Relaxed surfaces of Mg2SnS4 (Pnma)

Miller indices refer to the conventional cell with roughly a = 12.9 Å, b = 7.5 Å, c = 6.2 Å. A slab's termination, or an adsorbate's site, needn't be the most stable one. Unless it was free, the lattice is the bulk crystal's, which may come from another functional.

A (100) slab (8 Mg, 16 S and 4 Sn atoms), relaxed in r2SCAN:
28
Lattice="6.2417 0 0 0 7.5409 0 0 0 26.825" pbc="T T F"
S 4.548 3.853 7.893
S 4.548 7.458 7.893
Mg 5.666 1.885 8.454
S 1.832 5.656 8.831
Sn 5.742 5.656 8.916
S 1.666 1.885 9.309
Mg 3.115 3.897 10.093
Mg 3.115 7.414 10.093
S 4.709 5.656 11.134
S 4.498 1.885 11.2
Sn 0.608 1.885 11.508
S 1.756 0.001 12.421
S 1.756 3.769 12.421
Mg 0.105 5.656 13.136
Mg 3.226 1.885 13.689
S 4.877 3.772 14.404
S 4.877 7.54 14.404
Sn 3.729 5.656 15.317
S 1.377 5.656 15.625
S 1.588 1.885 15.691
Mg 6.236 0.127 16.732
Mg 6.236 3.644 16.732
S 4.787 5.656 17.516
Sn 2.621 1.885 17.909
S 4.953 1.885 17.994
Mg 2.545 5.656 18.371
S 1.427 0.083 18.932
S 1.427 3.688 18.932

A (121) slab (32 Mg, 64 S and 16 Sn atoms), relaxed in r2SCAN with the first 48 atoms held:
112
Lattice="14.4299 0 0 -5.3997 13.5478 0 0 0 27.3556" pbc="T T F"
Mg 0.464 9.077 11.385
Mg 7.672 9.089 11.394
S 5.067 9.172 11.449
Sn 5.013 2.614 11.594
S 7.425 2.564 11.56
S 7.144 6.444 11.853
S 4.444 13.183 11.905
Mg 0 0 12.112
Mg 7.215 0 12.112
Sn 11.821 3.318 12.066
Mg -2.7 6.774 12.112
Mg 4.515 6.774 12.112
Sn -2.791 10.229 12.158
S 4.586 0.365 12.319
S 1.886 7.104 12.371
Sn 4.017 10.934 12.629
S 1.605 10.983 12.663
S 3.963 4.375 12.774
Mg 1.358 4.459 12.83
Mg 8.566 4.471 12.838
S -1.146 4.913 13.134
S 1.319 1.904 13.425
S -1.381 8.713 13.373
S -3.788 12.012 13.352
S 10.411 2.771 13.931
S 10.118 6.211 14.004
S 7.711 9.511 13.983
S 7.476 13.31 14.222
Mg 3.164 0.204 14.518
Mg 10.372 0.217 14.526
S 7.767 0.3 14.582
S 4.725 7.24 14.693
Sn 2.313 7.29 14.726
S 7.144 4.31 15.037
S 4.444 11.119 14.985
Mg 4.515 4.675 15.244
Mg 11.73 4.675 15.244
Sn 9.121 7.994 15.198
Mg 1.815 11.449 15.244
Mg 9.03 11.449 15.244
Sn -0.091 1.357 15.29
S 1.886 5.04 15.451
S -0.814 11.78 15.503
S 4.305 2.111 15.795
Sn 6.717 2.061 15.762
S 1.263 9.051 15.906
Mg -1.341 9.134 15.962
Mg 5.866 9.147 15.971
S 1.605 5.789 7.27
S -4.026 10.532 7.538
S 13.129 0.077 7.688
S 12.686 3.895 7.891
S 7.892 4.541 8.13
S 4.717 11.373 8.236
S 9.681 1.51 8.532
Mg 10.329 3.775 8.671
Mg 2.959 4.509 8.848
Sn -0.169 5.48 8.771
S 7.191 8.521 8.809
Sn 9.182 12.092 8.815
Mg -0.357 2.031 8.982
Mg 4.672 8.915 9.034
Sn 2.523 11.494 8.975
Mg 7.478 2.237 9.064
Mg -2.812 9.207 9.114
S 4.548 2.459 9.228
S 1.962 9.255 9.229
Sn 6.877 6.254 9.44
S 1.109 13.335 9.367
Mg 5.86 13.405 9.445
S 4.428 6.36 9.494
S 1.513 0.305 9.897
S -1.19 7.371 9.951
Mg -1.486 13.388 9.976
S 1.03 3.92 10.291
S -1.328 10.855 10.343
S 7.811 11.606 10.776
S 12.703 1.45 10.947
S 10.369 4.849 10.915
S 10.181 8.629 11.098
S 10.579 9.594 16.258
S -0.973 3.226 16.409
S -4.038 13.374 16.441
S -1.481 6.617 16.58
S 7.658 7.368 17.013
S 10.7 0.755 17.065
Mg 7.816 4.835 17.38
S 7.52 10.852 17.405
S 10.217 4.371 17.459
Mg 0.47 4.818 17.911
S 1.902 11.863 17.862
Sn -0.547 11.969 17.915
S 5.221 4.888 17.989
S 7.182 2.216 18.128
S 4.368 8.968 18.126
Mg 9.142 9.016 18.242
Mg 4.252 2.439 18.291
Mg 1.658 9.308 18.322
Mg 12.087 2.644 18.373
Sn 3.807 6.729 18.381
Mg 8.771 0.166 18.507
Sn 11.578 6.131 18.541
S -0.861 9.702 18.546
Sn 6.499 12.743 18.584
Mg 1.401 0.9 18.684
S 2.049 3.166 18.824
S 1.613 6.85 19.12
S 3.838 0.135 19.226
S 13.474 0.78 19.465
S -1.399 4.598 19.667
S 10.356 7.691 19.818
S 4.725 12.434 20.086
